Relaxed structures: amorphous SiO2/HfO2 with an oxide layer of 75% Tb and 25% Te

Each slab has the added oxide between SiO2 below and HfO2 above. Learned potentials melted, quenched and relaxed it. DFT then relaxed only its middle, for up to 12 steps.

A slab (Hf24O109Si24Tb6Te2), relaxed in r2SCAN:
165
Lattice="10.5 0 0 0 10.5 0 0 0 29" pbc="T T F"
O 2.17 0.05 5.148
O 9.89 1.242 5.107
O 4.675 0.869 5.173
O 7.197 1.579 5.35
O 4.207 8.718 5.509
O 5.341 3.475 5.628
Si 0.76 0.581 5.8
Si 3.661 10.243 5.778
Si 5.706 1.906 5.893
O 4.379 6.017 5.887
O 2.787 3.875 5.989
Si 8.631 1.666 6.1
Si 4.265 4.461 6.342
Si 4.683 7.5 6.5
O 0.191 9.733 6.507
O 1.183 1.843 6.726
O 8.65 3.185 6.689
O 0.354 4.46 6.658
O 6.298 7.531 6.761
Si 1.56 3.396 6.937
O 8.454 5.859 7.064
O 8.646 0.603 7.343
Si 9.352 4.511 7.293
O 3.704 10.429 7.403
O 5.608 1.663 7.51
Si 7.62 7.162 7.648
O 8.622 8.437 7.645
Si 9.533 9.768 7.65
O 3.813 7.754 7.856
O 4.452 4.374 7.966
Si 4.726 0.668 8.433
O 2.054 3.38 8.482
O 9.582 4.357 8.889
Si 3.257 4.34 9.108
O 2.527 5.811 9.094
O 6.934 6.796 9.102
O 10.146 9.6 9.123
Si 3.179 7.26 9.21
O 5.72 10.229 9.379
O 3.973 1.519 9.577
O 1.978 8.215 9.629
O 1.766 0.245 9.723
Si 0.96 9.398 10.032
O 4.441 7.335 10.241
Si 9.37 4.871 10.419
Si 6.034 6.985 10.445
O 3.901 4.18 10.543
Si 2.743 1.18 10.554
O 9.309 6.446 10.728
O 8.029 0.085 10.805
Si 6.465 10.09 10.818
O 8.063 4.05 11.012
O 10.034 1.626 11.078
O 2.011 2.491 11.06
O 6.675 8.436 11.078
O 0.148 4.264 11.21
O 0.462 9.061 11.514
O 6.12 5.951 11.628
Si 0.549 2.779 11.659
Tb 8.961 8.246 11.837
O 3.169 0.32 11.893
Si 8.892 0.92 11.963
O 5.903 0.053 12.238
Si 7.683 3.721 12.54
Tb 4.442 4.756 12.524
Te 2.193 7.202 12.613
O 8.108 2.111 12.795
O 6.163 3.506 13.027
O 2.077 5.388 13.045
O 4.031 7.134 13.107
O 9.174 10.342 13.121
O 0.579 2.593 13.232
O 8.509 4.731 13.52
O 7.803 7.35 13.586
Tb 5.796 8.576 13.597
Te 2.757 0.809 13.717
O 3.442 2.555 13.677
Tb 6.136 1.478 14.201
O 1.889 7.933 14.322
O 4.307 0.012 14.357
Si 8.147 6.013 14.475
Tb 1.554 3.869 14.74
O 4.035 4.927 14.956
O 6.842 9.882 15.067
Tb 9.505 0.582 15.337
O 9.499 6.393 15.344
O 6.97 5.558 15.481
O 5.079 7.889 15.54
Hf 3.209 6.997 15.594
O 0.597 2.067 15.722
O 7.733 1.75 15.902
O 10.027 9.033 15.903
O 5.407 2.657 16.002
Si 4.26 3.787 16.109
O 1.831 5.638 16.203
O 2.856 3.036 16.392
Si 9.513 7.623 16.452
Hf 6.349 9.129 16.853
O 7.931 7.66 16.981
O 2.782 8 17.259
O 4.805 4.677 17.409
Hf 6.548 5.957 17.378
O 5.186 0.223 17.503
Hf 6.636 1.712 17.542
O 10.373 0.49 17.606
Hf 1.178 2.216 17.625
O 10.382 3.953 17.593
O 0.093 7.337 17.656
O 5.524 7.574 17.947
O 7.662 10.387 17.944
O 2.375 0.594 18.003
Hf 1.119 5.534 18.125
Hf 1.193 9.287 18.102
O 7.699 4.904 18.441
O 2.171 3.63 18.766
O 7.912 2.235 18.991
Hf 3.984 0.321 19.223
Hf 9.167 0.511 19.229
O 2.738 5.99 19.203
Hf 9.193 3.928 19.255
Hf 3.968 4.202 19.317
Hf 3.989 7.587 19.267
O 4.896 2.263 19.404
O 2.635 9.153 19.509
O 10.43 2.163 19.629
O 10.425 9.43 19.644
O 10.402 5.5 19.729
O 5.194 5.783 19.76
O 5.167 9.306 19.78
O 3.962 0.502 21.371
O 9.212 0.499 21.365
O 3.971 3.995 21.37
O 9.222 3.989 21.366
O 3.964 7.504 21.374
O 9.215 7.499 21.367
O 1.24 0.5 21.565
O 6.489 0.498 21.567
O 1.249 3.996 21.558
O 6.498 3.997 21.558
O 1.242 7.498 21.565
O 6.49 7.5 21.568
Hf 0.133 5.744 21.849
Hf 0.127 2.248 21.851
Hf 5.377 2.249 21.854
Hf 5.382 5.746 21.855
Hf 0.127 9.249 21.851
Hf 5.375 9.25 21.859
Hf 7.966 3.994 22.949
Hf 2.71 0.5 22.955
Hf 7.963 0.497 22.951
Hf 2.714 3.997 22.953
Hf 2.713 7.499 22.956
Hf 7.965 7.497 22.952
O 4.005 2.249 23.328
O 9.256 2.244 23.324
O 4.009 5.748 23.324
O 9.26 5.743 23.317
O 9.256 9.249 23.322
O 4.004 9.254 23.331
O 1.563 2.252 23.38
O 6.815 2.25 23.379
O 1.569 5.746 23.379
O 6.821 5.745 23.379
O 1.563 9.249 23.378
O 6.816 9.248 23.382

A slab (Hf24O109Si24Tb6Te2), relaxed in r2SCAN:
165
Lattice="10.5 0 0 0 10.5 0 0 0 29" pbc="T T F"
O 2.688 8.373 5.025
O 8.114 7.74 5.122
O 5.634 8.903 5.065
O 0.233 7.231 5.346
O 8.917 5.226 5.357
O 9.83 2.774 5.569
O 2.514 5.866 5.695
Si 4.132 8.754 5.727
O 1.936 1.716 5.845
O 7.098 3.295 5.773
Si 9.237 6.753 5.785
Si 1.753 7.309 5.872
Si 7.04 8.724 5.869
O 4.581 2.198 6.035
O 4.945 4.82 6.015
Si 8.638 3.799 6.07
O 7.721 10.191 6.088
O 3.812 10.216 6.335
O 10.269 0.332 6.441
Si 0.407 1.832 6.397
Si 5.612 3.394 6.439
Si 3.354 1.25 6.546
Si 3.883 5.871 6.59
O 4.424 7.41 6.615
Si 8.854 0.055 7.2
O 9.16 6.843 7.408
O 6.888 8.104 7.39
O 1.863 7.658 7.492
O 8.757 3.938 7.697
O 0.353 2.418 7.935
O 5.71 3.415 8.043
O 3.043 1.366 8.114
O 8.46 1.379 8.05
O 3.432 5.638 8.145
O 9.001 9.326 8.245
Si 8.254 7.881 8.262
Si 9.342 2.672 8.528
Si 2.546 6.866 8.77
Si 3.664 1.529 9.588
Si 5.575 3.6 9.629
O 1.285 6.377 9.611
O 3.524 7.845 9.601
O 5.045 0.674 9.825
O 7.739 7.312 9.777
O 4.045 3.097 9.943
O 6.031 5.14 9.864
O 9.412 3.228 10.049
O 2.524 0.928 10.501
O 6.508 2.655 10.576
Si 6.682 6.344 10.707
Si 6.049 1.121 11.05
O 0.028 0.388 11.117
Si 1.059 6.579 11.203
Si 3.877 7.709 11.18
O 5.425 7.17 11.328
O 7.383 0.273 11.359
Si 10.2 3.724 11.398
Si 1.314 1.217 11.486
O 0.992 2.799 11.499
O 0.276 5.215 11.584
O 0.166 7.809 11.635
Tb 9.189 9.413 11.614
O 2.653 6.745 11.75
O 3.93 9.232 11.759
O 7.471 5.738 12.019
O 5.295 1.15 12.518
O 9.078 3.647 12.612
O 1.959 0.9 12.946
Si 7.892 4.641 13.171
Te 4.264 9.747 13.584
Tb 7.287 1.015 13.735
O 9.008 10.008 13.695
O 6.847 3.609 13.808
O 3.93 7.848 13.966
O 6.07 9.402 13.979
O 0.75 2.9 14.238
Si 1.714 1.643 14.339
O 8.61 5.586 14.399
Te 2.164 6.397 14.629
O 3.756 5.426 15.024
O 3.065 1.958 15.166
O 1.01 0.507 15.291
Tb 5.487 6.943 15.267
O 9.922 7.875 15.383
Tb 4.884 3.259 15.499
Hf 9.801 9.97 15.53
O 8.792 1.331 15.608
O 6.154 1.463 15.605
Tb 9.84 3.646 15.601
Si 8.832 6.732 15.645
O 2.089 7.879 15.771
O 1.203 5.26 15.905
O 7.49 7.601 15.978
O 6.191 4.983 16.166
O 9.164 5.692 16.889
Hf 7.357 1.304 17.186
Tb 1.992 1.246 17.34
O 0.604 3.058 17.348
O 5.162 7.594 17.291
O 8.492 9.898 17.298
O 3.355 3.317 17.413
O 0.549 9.923 17.419
O 8.492 3.098 17.45
O 3.231 9.913 17.518
Hf 1.94 8.352 17.691
Hf 1.87 4.711 17.788
O 2.821 6.481 17.827
O 6.004 2.765 17.924
Hf 7.132 4.649 17.855
Hf 6.981 8.454 17.967
O 6.08 10.394 18.072
O 7.483 6.573 18.458
O 0.292 7.892 18.808
Hf 9.771 10.078 19.038
Hf 9.823 2.948 19.069
Hf 4.432 3.202 19.124
O 0.332 4.899 19.08
O 5.53 4.973 19.096
Hf 9.435 6.451 19.102
Hf 4.457 6.696 19.069
Hf 4.436 9.956 19.116
O 0.493 1.263 19.227
O 8.43 1.24 19.37
O 3.531 1.326 19.447
O 3.069 8.348 19.548
O 8.405 4.572 19.605
O 3.054 4.682 19.596
O 5.648 8.309 19.579
O 8.423 8.499 19.565
O 4.304 3.043 21.213
O 9.555 3.036 21.216
O 4.311 6.536 21.213
O 9.559 6.538 21.213
O 4.309 10.034 21.216
O 9.558 10.035 21.215
O 1.779 3.037 21.411
O 7.029 3.037 21.41
O 1.785 6.539 21.405
O 7.034 6.538 21.412
O 1.783 10.037 21.411
O 7.033 10.036 21.407
Hf 2.895 1.287 21.7
Hf 8.147 1.287 21.699
Hf 2.898 4.788 21.697
Hf 8.146 4.787 21.699
Hf 2.902 8.288 21.699
Hf 8.151 8.287 21.7
Hf 0.309 3.036 22.799
Hf 5.559 3.037 22.797
Hf 0.316 6.537 22.795
Hf 5.563 6.537 22.799
Hf 0.313 10.035 22.799
Hf 5.566 10.035 22.797
O 1.459 1.286 23.226
O 4.269 1.293 23.168
O 6.709 1.285 23.222
O 9.518 1.288 23.172
O 1.46 4.787 23.22
O 4.266 4.79 23.174
O 6.708 4.786 23.224
O 9.519 4.79 23.17
O 1.466 8.285 23.222
O 4.275 8.286 23.173
O 6.716 8.288 23.225
O 9.525 8.288 23.173

A slab (Hf24O109Si24Tb6Te2), relaxed in r2SCAN:
165
Lattice="10.5 0 0 0 10.5 0 0 0 30" pbc="T T F"
O 8.064 9.692 5.463
O 6.904 7.275 5.704
O 8.141 2.042 5.904
O 1.685 6.778 5.974
O 9.667 7.594 5.979
O 1.143 9.414 5.968
O 4.306 6.373 6.101
Si 8.178 8.204 6.168
O 1.596 1.596 6.282
O 2.412 4.269 6.342
Si 8.206 0.493 6.458
Si 0.683 7.931 6.502
Si 2.838 5.842 6.628
O 10.346 3.455 6.657
Si 0.858 0.258 6.85
Si 5.647 7.048 6.756
Si 1.409 3.101 6.915
O 9.749 0.4 6.972
Si 8.802 3.103 6.981
O 8.108 4.556 7.156
O 5.395 8.51 7.486
O 6.993 0.261 7.553
O 7.948 8.412 7.789
O 6.148 6.028 7.905
O 0.767 7.976 8.132
O 2.857 6.079 8.222
Si 6.639 9.309 8.221
O 8.52 2.298 8.377
O 1.36 10.481 8.373
O 1.627 2.932 8.502
Si 7.375 5.182 8.473
Si 0.899 9.18 9.223
O 8.473 6.05 9.292
O 6.852 3.969 9.407
O 3.397 1.123 9.595
O 6.189 1.564 9.742
Si 7.53 2.517 9.667
Si 2.751 6.854 9.74
Si 2.536 2.548 9.778
O 6.307 9.056 9.817
O 2.143 8.432 9.995
O 10.124 9.695 10.027
O 3.979 3.339 10.092
O 4.361 7.044 10.088
Si 4.699 1.851 10.32
Si 5.63 7.798 10.713
O 1.862 6.059 10.843
Si 8.418 6.346 10.885
O 8.366 2.362 11.006
O 1.644 2.571 11.134
O 6.863 6.803 11.139
O 9.399 7.625 11.314
Si 9.626 9.231 11.473
O 9.207 5.225 11.703
O 4.706 1.36 11.854
Tb 10.115 3.142 11.938
O 5.137 8.569 12.069
O 8.488 10.127 12.069
O 0.399 9.315 12.54
Tb 0.716 6.658 12.598
Tb 6.431 10.454 12.635
O 0.396 1.396 13.19
Tb 2.841 1.789 13.176
O 2.546 7.799 13.274
O 3.621 3.712 13.589
O 0.22 4.533 13.705
O 4.681 6.167 13.843
Te 4.254 8.044 13.912
Te 10.17 10.352 14.066
O 6.947 8.84 14.222
O 4.418 0.625 14.3
O 7.046 1.182 14.297
O 9.568 8.114 14.373
Si 3.788 4.974 14.497
O 2.217 5.512 14.839
Si 5.664 1.287 15.101
Si 1.002 4.315 15.077
Si 8.116 8.232 15.133
O 1.277 10.422 15.208
O 1.555 2.82 15.334
O 5.472 2.846 15.511
O 7.613 6.76 15.719
O 3.507 7.836 15.992
O 4.156 4.888 16.121
O 5.873 0.455 16.493
O 0.549 4.889 16.538
O 8.439 9.147 16.512
O 9.601 1.491 16.618
Hf 2.473 9.477 16.639
Si 5.261 3.82 16.772
O 1.115 7.983 16.826
O 3.086 0.978 16.909
Hf 1.066 1.591 16.932
Hf 2.224 6.365 16.888
O 6.665 4.61 17.03
Si 7.376 6.073 17.141
Hf 7.942 0.549 17.197
O 4.616 3.036 18.011
O 8.797 5.975 17.992
O 1.099 10.257 18.141
Hf 4.764 0.984 18.234
O 6.417 6.882 18.194
O 6.911 1.907 18.332
O 1.108 2.932 18.434
O 3.525 6.534 18.402
Tb 10.039 8.502 18.445
O 3.555 9.492 18.395
O 1.013 6.202 18.649
Hf 10.342 4.56 18.671
O 6.02 9.754 18.719
O 8.748 10.405 18.897
Hf 4.853 8.024 19.012
O 8.709 3.974 19.688
O 3.49 1.214 19.841
Hf 7.12 2.857 20.124
Tb 7.587 6.186 20.09
O 8.645 8.079 20.064
Hf 2.164 9.887 20.11
Hf 2.267 2.804 20.213
Hf 2.387 6.256 20.187
Hf 7.385 9.663 20.203
O 3.273 4.498 20.269
O 0.908 8.316 20.367
O 3.467 8.034 20.492
O 0.734 4.542 20.553
O 6.154 4.469 20.604
O 6.117 7.987 20.633
O 1.052 1.038 20.685
O 6.376 1.018 20.701
O 2.076 2.795 22.276
O 7.332 2.792 22.285
O 2.08 6.291 22.276
O 7.331 6.285 22.281
O 2.076 9.788 22.276
O 7.325 9.794 22.283
O 4.801 2.791 22.47
O 10.052 2.795 22.48
O 4.804 6.291 22.478
O 10.053 6.295 22.473
O 4.8 9.794 22.478
O 10.046 9.791 22.468
Hf 0.662 1.041 22.756
Hf 5.916 1.043 22.767
Hf 0.667 4.545 22.762
Hf 5.918 4.54 22.764
Hf 0.666 8.045 22.758
Hf 5.914 8.042 22.764
Hf 3.328 2.791 23.86
Hf 8.58 2.792 23.871
Hf 3.328 6.29 23.864
Hf 8.581 6.291 23.866
Hf 3.325 9.791 23.863
Hf 8.579 9.79 23.865
O 2.029 1.041 24.229
O 7.282 1.045 24.244
O 2.03 4.546 24.239
O 7.283 4.541 24.242
O 2.033 8.043 24.233
O 7.285 8.041 24.234
O 4.471 1.046 24.288
O 9.724 1.037 24.284
O 4.473 4.537 24.283
O 9.726 4.546 24.289
O 4.474 8.04 24.289
O 9.727 8.044 24.286

A slab (Hf24O109Si24Tb6Te2), relaxed in r2SCAN:
165
Lattice="10.5 0 0 0 10.5 0 0 0 30" pbc="T T F"
O 3.106 8.949 5.462
O 0.48 10.253 5.491
O 5.95 8.423 5.614
O 4.925 0.256 5.943
Si 4.584 9.181 6.14
O 8.492 9.428 6.05
O 8.967 1.576 6.192
Si 1.683 9.349 6.185
O 7.892 6.78 6.288
Si 9.61 0.079 6.37
Si 7.364 8.308 6.458
O 0.907 7.991 6.579
O 6.48 2.259 6.706
O 8.209 4.13 6.882
O 10.202 5.732 7.001
Si 5.309 1.259 7.147
Si 8.014 2.541 7.114
Si 8.597 5.654 7.232
O 3.987 2.076 7.516
O 2.145 10.183 7.497
Si 0.682 6.831 7.657
O 4.511 8.769 7.734
O 10.131 0.107 7.927
O 2.105 6.207 8.029
O 7.072 8.589 8.041
O 5.833 0.377 8.41
Si 1.116 0.447 8.491
O 1.533 2.036 8.475
O 8.243 2.182 8.686
Si 3.064 2.583 8.714
Si 5.747 9.278 8.68
O 3.358 4.165 8.781
O 8.265 6.064 8.782
O 0.012 7.313 9.062
Si 2.675 5.5 9.348
O 3.866 1.765 9.855
Si 9.183 6.785 9.918
O 1.424 10.498 10.027
Si 8.264 2.939 10.139
O 9.708 3.652 10.139
O 1.501 4.876 10.279
O 3.489 6.46 10.336
O 5.803 8.962 10.258
O 6.915 3.844 10.419
O 8.103 7.673 10.706
O 8.203 10.113 10.975
Si 0.153 4.565 11.113
O 9.792 5.948 11.159
Si 7.173 8.884 11.171
Si 4.099 1.813 11.404
O 8.241 2.044 11.482
Si 1.491 0.441 11.594
O 5.478 5.695 11.668
Si 6.093 4.193 11.789
O 2.491 1.794 11.91
O 4.664 3.268 11.905
Si 3.996 6.254 11.861
Si 8.861 0.668 12.005
O 10.473 0.794 11.976
O 4.92 0.702 12.154
O 0.475 3.966 12.547
O 2.149 9.871 12.579
O 3.772 7.546 12.749
O 6.603 8.851 12.697
O 3.106 5.245 12.931
O 6.878 4.125 13.146
Tb 4.249 9.523 13.279
O 8.491 0.251 13.511
Tb 3.034 3.017 13.883
O 0.736 6.693 14.213
O 1.206 1.814 14.482
Hf 7.538 9.333 14.479
Tb 10.174 3.851 14.6
Te 2.558 6.239 14.564
O 9.012 8.117 14.642
Te 1.258 0.017 14.966
O 8.354 2.74 14.956
O 4.814 2.728 15.109
O 5.505 8.867 15.11
O 3.202 0.143 15.235
Tb 6.604 4.145 15.241
O 2.064 4.545 15.191
Si 9.962 7.004 15.312
O 9.185 5.617 15.474
O 5.383 6.118 15.46
O 7.313 0.168 15.97
Si 5.391 7.565 16.169
Tb 5.231 0.947 16.312
O 10.495 0.133 16.447
Hf 8.824 1.59 16.499
O 10.342 2.94 16.577
O 0.168 7.678 16.615
O 4.015 7.819 17.027
O 6.913 2.648 17.129
O 6.739 7.757 17.082
O 4.654 1.548 18.284
Hf 0.082 8.778 18.278
O 1.873 9.885 18.434
O 8.795 9.869 18.446
O 8.932 1.901 18.492
O 1.929 2.039 18.584
Tb 0.139 3.357 18.631
O 2.142 4.634 18.569
Si 7.02 3.223 18.67
O 8.267 4.364 18.675
O 5.356 9.546 18.679
O 5.542 4.13 18.75
Hf 3.411 8.581 18.788
Hf 7.256 8.588 18.809
Hf 3.542 3.105 19.009
O 9.145 7.433 19.07
O 1.508 7.522 19.13
O 6.854 2.019 19.828
O 3.86 6.948 19.885
O 6.816 7.004 19.967
Hf 5.268 0.605 20.058
Hf 1.762 0.706 20.102
Hf 8.922 0.702 20.085
Hf 8.634 5.785 20.087
Hf 1.987 5.867 20.071
Hf 5.377 5.623 20.197
O 0.091 1.877 20.421
O 0.052 5.024 20.4
O 0.048 9.827 20.442
O 3.531 9.793 20.537
O 7.12 9.936 20.548
O 3.591 1.849 20.552
O 3.609 4.522 20.633
O 7.059 4.605 20.759
O 1.815 0.516 22.245
O 5.316 0.516 22.249
O 8.816 0.517 22.249
O 1.817 5.768 22.255
O 5.316 5.764 22.252
O 8.82 5.768 22.251
O 1.82 3.241 22.444
O 5.319 3.237 22.445
O 8.82 3.241 22.449
O 1.82 8.489 22.447
O 5.32 8.488 22.443
O 8.818 8.489 22.445
Hf 0.069 4.356 22.736
Hf 3.57 4.355 22.734
Hf 7.069 4.353 22.734
Hf 0.068 9.604 22.73
Hf 3.57 9.602 22.729
Hf 7.07 9.604 22.732
Hf 1.819 1.766 23.831
Hf 5.318 1.766 23.835
Hf 8.819 1.766 23.835
Hf 1.818 7.018 23.839
Hf 5.318 7.017 23.835
Hf 8.818 7.017 23.836
O 0.068 0.471 24.202
O 3.568 0.47 24.2
O 7.069 0.47 24.206
O 0.068 5.722 24.21
O 3.57 5.721 24.207
O 7.069 5.721 24.205
O 0.071 2.911 24.259
O 3.569 2.912 24.259
O 7.067 2.911 24.261
O 0.068 8.165 24.259
O 3.57 8.163 24.26
O 7.067 8.162 24.26

A slab (Hf24O109Si24Tb6Te2), relaxed in r2SCAN:
165
Lattice="10.5 0 0 0 10.5 0 0 0 30" pbc="T T F"
O 5.563 3.87 5.381
O 8.309 4.967 5.395
O 2.836 3.386 5.615
O 0.028 6.51 5.655
O 0.514 9.245 5.771
O 0.252 3.848 5.878
O 1.137 1.319 6.073
Si 7.028 4.199 6.083
Si 9.777 5.136 6.117
O 6.629 0.207 6.275
O 9.182 0.542 6.294
O 7.637 2.713 6.291
Si 4.324 3.213 6.257
O 4.456 1.588 6.386
Si 1.472 2.885 6.352
O 4.326 9.26 6.434
Si 0.607 7.782 6.485
Si 0.201 0.11 6.606
Si 5.103 0.162 6.827
Si 7.81 1.194 6.791
O 2.194 7.564 6.803
O 6.644 5.121 7.378
Si 3.623 8.075 7.374
O 4.559 6.758 7.587
O 4.365 4.037 7.68
O 9.522 5.233 7.704
O 10.154 7.907 7.808
O 1.792 2.909 7.943
Si 5.218 5.362 8.146
O 0.399 10.289 8.227
O 5.194 0.178 8.435
O 7.838 1.337 8.393
O 3.38 8.829 8.799
Si 10.381 8.952 9.04
O 10.197 2.003 9.121
Si 0.959 2.98 9.315
Si 9.315 4.926 9.27
Si 8.665 2.102 9.537
O 8.274 3.683 9.537
Si 4.412 9.87 9.597
O 0.317 4.413 9.748
O 5.19 5.46 9.718
O 8.675 6.19 9.992
O 9.041 8.779 9.965
O 1.068 8.683 10.118
O 1.87 2.249 10.406
O 4.143 0.818 10.483
O 5.19 9.011 10.681
O 8.332 1.457 10.974
Si 8.69 7.481 10.986
O 3.04 4.57 11.213
Si 4.638 5.108 11.21
Si 2.822 1.343 11.295
Tb 6.165 1.924 11.635
Si 1.249 9.18 11.639
O 5.528 3.867 11.691
O 7.249 7.821 11.654
O 2.196 10.471 11.752
O 4.658 6.386 12.125
Si 6.069 8.862 12.071
O 9.707 7.138 12.16
O 10.332 9.746 12.264
O 6.794 10.33 12.313
O 3.259 2.302 12.532
Si 2.513 3.817 12.548
O 1.867 8.096 12.649
O 0.906 3.556 12.757
Hf 8.769 0.39 12.856
O 7.529 2.292 13.343
O 5.226 8.603 13.408
O 10.131 1.478 13.792
O 2.957 4.693 13.831
Tb 3.628 7.151 13.793
Tb 10.476 8.052 13.917
Si 0.25 2.914 14.128
O 8.604 9.374 14.242
Si 7.865 3.181 14.655
O 9.437 3.807 14.673
O 7.047 4.468 15.146
O 1.374 2.968 15.274
O 9.129 7.076 15.402
O 1.756 7.731 15.376
Te 7.497 8.113 15.376
O 4.052 5.888 15.739
O 7.808 1.981 15.792
Hf 2.701 4.366 15.843
Tb 9.141 5.304 16.75
O 1.252 5.516 16.675
O 7.532 9.411 16.694
Tb 5.756 5.152 16.85
Si 1.631 7.138 16.866
O 3.887 3.408 17.172
O 7.271 6.772 17.175
O 9.833 2.657 17.561
Te 7.981 2.099 17.694
O 7.457 3.877 17.711
O 0.297 7.661 17.677
O 2.923 7.401 17.852
Tb 7.178 8.699 18.726
O 5.095 4.877 19.02
O 9.554 5.016 18.969
O 5.132 9.844 18.98
O 9.155 9.986 19.085
Hf 3.993 3.224 19.176
O 1.935 4.022 19.308
Hf 10.487 3.24 19.385
Hf 3.748 8.354 19.399
O 1.891 9.398 19.358
O 5.675 2.145 19.533
Hf 10.499 8.459 19.456
O 5.638 7.448 19.733
O 8.647 7.548 19.941
O 8.654 2.357 19.958
O 3.361 1.569 20.291
O 0.495 1.569 20.415
Hf 5.289 0.534 20.563
O 0.529 6.859 20.593
Hf 9.043 0.583 20.729
Hf 5.346 5.785 20.733
Hf 9.043 5.798 20.715
O 3.395 6.849 20.695
Hf 1.952 0.285 20.796
Hf 1.955 5.455 20.788
O 7.161 10.197 21.025
O 3.773 4.35 21.225
O 7.207 5.012 21.172
O 3.736 9.644 21.235
O 0.128 4.377 21.27
O 0.12 9.679 21.283
O 1.936 0.427 22.881
O 5.441 0.425 22.88
O 8.939 0.429 22.881
O 1.945 5.678 22.894
O 5.444 5.677 22.894
O 8.946 5.682 22.9
O 1.94 3.151 23.085
O 5.443 3.15 23.083
O 8.942 3.154 23.089
O 1.944 8.398 23.078
O 5.442 8.396 23.078
O 8.943 8.401 23.086
Hf 0.193 4.269 23.382
Hf 3.692 4.266 23.374
Hf 7.192 4.268 23.379
Hf 0.194 9.516 23.362
Hf 3.693 9.514 23.36
Hf 7.191 9.514 23.364
Hf 1.939 1.676 24.469
Hf 5.44 1.676 24.467
Hf 8.939 1.676 24.47
Hf 1.946 6.931 24.476
Hf 5.443 6.93 24.477
Hf 8.945 6.933 24.483
O 0.188 0.381 24.837
O 3.69 0.383 24.832
O 7.189 0.381 24.837
O 3.696 5.634 24.849
O 0.19 2.823 24.903
O 3.69 2.824 24.898
O 7.189 2.823 24.902
O 0.2 5.635 24.857
O 7.193 5.635 24.854
O 0.197 8.079 24.896
O 3.694 8.079 24.897
O 7.191 8.078 24.898
